Relaxed structures from a DFT study of one CH4 molecule on free-standing graphene with a six-atom hole (one ring) whose 6 rim atoms each carry one H

They can include metastable forms, forms that only their symmetry keeps from distorting, and reference structures, such as a clean host or a free molecule. Many lattices were held, and may come from another functional. Learned potentials proposed many of the starting structures, and made any amorphous part.

A sheet (67 C and 10 H atoms), relaxed in r2SCAN+rVV10:
77
Lattice="14.7365 0 0 -7.3683 12.7622 0 0 0 14" pbc="T T F"
H 0.011 1.819 5.128
C -4.852 11.32 5.147
C 4.875 11.32 5.132
H -5.785 11.859 5.116
H 5.808 11.858 5.093
C 3.7 0.727 5.169
C 6.158 0.712 5.174
C 8.603 0.712 5.171
C 11.061 0.726 5.159
H 1.583 0.911 5.19
H 13.178 0.911 5.178
C 2.516 1.45 5.175
C 4.929 1.426 5.171
C 7.38 1.42 5.173
C 9.831 1.426 5.165
C 12.244 1.45 5.166
C 2.482 2.836 5.172
C 4.926 2.841 5.172
C 7.38 2.844 5.172
C 9.835 2.841 5.169
C 12.279 2.836 5.167
C 0.012 2.897 5.155
C -1.206 3.559 5.169
C 1.23 3.559 5.171
C 3.703 3.552 5.172
C 6.157 3.552 5.172
C 8.604 3.552 5.172
C 11.058 3.552 5.17
C -1.215 4.974 5.183
C 1.239 4.974 5.183
C 3.698 4.972 5.176
C 6.156 4.965 5.172
C 8.605 4.965 5.173
C 11.062 4.972 5.177
C -2.447 5.681 5.184
C 0.012 5.678 5.187
C 2.471 5.68 5.183
C 4.922 5.677 5.174
C 7.38 5.671 5.172
C 9.838 5.677 5.175
C -2.446 7.093 5.189
C 0.012 7.1 5.192
C 2.47 7.093 5.186
C 4.921 7.09 5.172
C 7.38 7.092 5.169
C 9.84 7.09 5.176
C -3.67 7.798 5.183
C -1.213 7.805 5.192
C 1.237 7.805 5.19
C 3.694 7.798 5.179
C 6.153 7.796 5.165
C 8.607 7.797 5.169
C -3.666 9.219 5.18
C -1.211 9.219 5.19
C 1.235 9.218 5.188
C 3.69 9.218 5.174
C 6.162 9.211 5.159
C 8.598 9.211 5.164
C -4.887 9.934 5.164
C -2.443 9.929 5.184
C 0.012 9.927 5.189
C 2.466 9.929 5.179
C 4.911 9.934 5.155
C 7.38 9.874 5.165
H 7.379 10.952 5.178
C -2.439 11.344 5.18
C 2.463 11.344 5.173
C 0.012 11.351 5.185
C -3.669 12.044 5.166
C 3.692 12.044 5.154
C -1.211 12.058 5.181
C 1.235 12.058 5.178
H 6.413 12.44 7.421
H 0.252 0.994 7.488
H -6.58 12.053 7.48
C -7.353 12.744 7.818
H 7.341 12.724 8.907

A sheet (67 C and 10 H atoms), relaxed in r2SCAN+rVV10:
77
Lattice="14.7365 0 0 -7.3683 12.7622 0 0 0 14" pbc="T T F"
H 1.555 0.927 5.102
C 2.488 1.465 5.144
C 7.351 9.888 5.143
H 7.352 10.965 5.114
C -4.881 11.334 5.144
H -5.815 11.872 5.144
C -3.698 12.058 5.15
C 3.671 0.741 5.156
C 6.129 0.727 5.184
C 8.574 0.727 5.194
C 11.032 0.741 5.188
H 13.148 0.926 5.151
C 4.901 1.441 5.18
C 7.351 1.434 5.195
C 9.802 1.441 5.198
C 12.215 1.464 5.179
H -0.016 1.833 5.239
C -0.016 2.91 5.209
C 2.453 2.851 5.176
C 4.897 2.855 5.19
C 7.352 2.858 5.2
C 9.806 2.855 5.203
C 12.25 2.85 5.197
C -1.235 3.573 5.2
C 1.201 3.573 5.19
C 3.674 3.566 5.19
C 6.128 3.566 5.198
C 8.575 3.566 5.203
C 11.029 3.566 5.203
C -1.244 4.988 5.193
C 1.21 4.988 5.188
C 3.669 4.986 5.194
C 6.127 4.98 5.199
C 8.576 4.979 5.2
C 11.034 4.986 5.199
C -2.476 5.695 5.192
C -0.017 5.692 5.19
C 2.442 5.695 5.188
C 4.893 5.692 5.196
C 7.351 5.685 5.197
C 9.809 5.691 5.196
C -2.475 7.107 5.183
C -0.017 7.114 5.185
C 2.441 7.107 5.185
C 4.892 7.104 5.189
C 7.351 7.106 5.186
C 9.811 7.104 5.184
C -3.699 7.812 5.176
C -1.242 7.819 5.18
C 1.208 7.819 5.183
C 3.665 7.813 5.184
C 6.124 7.81 5.183
C 8.579 7.811 5.177
C -3.695 9.233 5.163
C -1.24 9.233 5.175
C 1.206 9.233 5.181
C 3.661 9.233 5.179
C 6.133 9.226 5.167
C 8.57 9.225 5.155
C -4.916 9.948 5.15
C -2.471 9.944 5.166
C -0.017 9.941 5.178
C 2.437 9.944 5.18
C 4.882 9.948 5.174
C 4.847 11.334 5.182
C -2.468 11.358 5.162
C -0.017 11.365 5.179
C 2.434 11.358 5.182
H 5.781 11.873 5.195
C -1.24 12.072 5.175
C 1.206 12.072 5.185
C 3.664 12.058 5.183
H 0.77 0.254 7.304
H 13.751 0.49 7.54
H 7.076 11.607 7.582
C 7.25 12.656 7.826
H -7.325 12.752 8.898

A sheet (67 C and 10 H atoms), relaxed in r2SCAN+rVV10:
77
Lattice="14.7365 0 0 -7.3683 12.7622 0 0 0 14" pbc="T T F"
H 1.564 0.912 5.13
H 13.157 0.912 5.113
C 2.497 1.451 5.15
C 12.224 1.451 5.148
C 7.36 9.875 5.146
H 7.361 10.952 5.118
C 3.68 0.728 5.161
C 6.138 0.713 5.177
C 8.583 0.713 5.18
C 11.041 0.727 5.168
C 4.91 1.427 5.174
C 7.361 1.421 5.182
C 9.811 1.427 5.18
H -0.006 1.819 5.171
C 2.462 2.837 5.163
C 4.906 2.842 5.179
C 7.361 2.845 5.186
C 9.815 2.842 5.181
C 12.26 2.837 5.163
C -0.007 2.897 5.164
C -1.226 3.56 5.163
C 1.21 3.56 5.164
C 3.683 3.553 5.176
C 6.137 3.553 5.185
C 8.584 3.553 5.186
C 11.038 3.553 5.178
C -1.235 4.975 5.168
C 1.219 4.975 5.168
C 3.679 4.973 5.179
C 6.136 4.966 5.186
C 8.585 4.966 5.186
C 11.043 4.973 5.179
C -2.467 5.681 5.173
C -0.008 5.679 5.169
C 2.451 5.682 5.173
C 4.902 5.678 5.183
C 7.36 5.672 5.185
C 9.819 5.678 5.182
C -2.466 7.094 5.171
C -0.008 7.101 5.17
C 2.45 7.094 5.173
C 4.901 7.091 5.181
C 7.36 7.093 5.18
C 9.82 7.091 5.177
C -3.69 7.799 5.17
C -1.233 7.806 5.17
C 1.217 7.806 5.171
C 3.674 7.799 5.175
C 6.133 7.797 5.179
C 8.588 7.797 5.174
C -3.686 9.22 5.164
C -1.231 9.219 5.169
C 1.215 9.219 5.171
C 3.67 9.219 5.172
C 6.142 9.212 5.167
C 8.579 9.212 5.159
C -4.907 9.935 5.158
C -2.462 9.93 5.165
C -0.008 9.928 5.17
C 2.446 9.93 5.172
C 4.891 9.935 5.173
C -4.872 11.321 5.157
C -2.458 11.345 5.164
C 2.443 11.345 5.171
C 4.856 11.321 5.182
C -0.008 11.351 5.171
H -5.805 11.86 5.163
H 5.79 11.859 5.203
C -3.689 12.045 5.159
C 3.673 12.045 5.172
C -1.23 12.059 5.171
C 1.215 12.059 5.174
H 14.196 0.435 7.262
H 1.203 0.232 7.587
H 7.498 11.568 7.569
C -7.165 12.627 7.822
H -7.356 12.756 8.887

A sheet (67 C and 10 H atoms), relaxed in r2SCAN+rVV10:
77
Lattice="14.7365 0 0 -7.3683 12.7622 0 0 0 14" pbc="T T F"
H 7.402 12.666 5.103
C 0.003 0.184 6.156
H 0.711 0.993 6.338
H 13.731 0.513 6.409
H 7.642 12.076 6.756
C 3.672 0.727 8.823
C 6.129 0.713 8.805
C 8.575 0.713 8.795
C 11.033 0.727 8.798
H 1.555 0.912 8.832
H 13.149 0.912 8.832
C 4.901 1.427 8.809
C 7.352 1.421 8.796
C 9.803 1.427 8.792
C 2.488 1.451 8.822
C 12.216 1.451 8.81
H -0.016 1.819 8.784
C 2.453 2.837 8.807
C 4.897 2.842 8.801
C 7.352 2.844 8.793
C 9.806 2.841 8.791
C 12.251 2.837 8.8
C -0.016 2.897 8.796
C -1.235 3.56 8.799
C 1.201 3.559 8.801
C 3.674 3.553 8.801
C 6.128 3.553 8.795
C 8.575 3.553 8.791
C 11.03 3.552 8.792
C -1.244 4.974 8.801
C 1.211 4.975 8.802
C 3.67 4.973 8.798
C 6.127 4.966 8.795
C 8.577 4.966 8.795
C 11.034 4.973 8.796
C -2.476 5.681 8.801
C -0.017 5.679 8.802
C 2.443 5.681 8.801
C 4.894 5.678 8.797
C 7.352 5.671 8.797
C 9.81 5.678 8.798
C -2.475 7.094 8.807
C -0.017 7.101 8.804
C 2.441 7.094 8.804
C 4.892 7.09 8.802
C 7.352 7.093 8.808
C 9.811 7.09 8.809
C -3.699 7.799 8.814
C -1.242 7.806 8.808
C 1.208 7.806 8.805
C 3.665 7.799 8.806
C 6.124 7.797 8.809
C 8.579 7.797 8.817
C -3.694 9.219 8.826
C -1.24 9.219 8.811
C 1.207 9.219 8.805
C 3.661 9.219 8.809
C 6.134 9.212 8.825
C 8.57 9.212 8.843
C -4.915 9.935 8.845
C -2.471 9.93 8.82
C -0.017 9.927 8.807
C 2.438 9.93 8.805
C 4.882 9.935 8.812
C -2.467 11.345 8.821
C 2.434 11.345 8.803
C 4.848 11.321 8.796
C -0.016 11.351 8.806
H 5.781 11.859 8.774
C -3.697 12.044 8.835
C 3.664 12.044 8.799
C -1.239 12.059 8.81
C 1.206 12.059 8.801
C 7.351 9.874 8.857
H 7.351 10.951 8.897
C -4.88 11.321 8.853
H -5.812 11.861 8.871
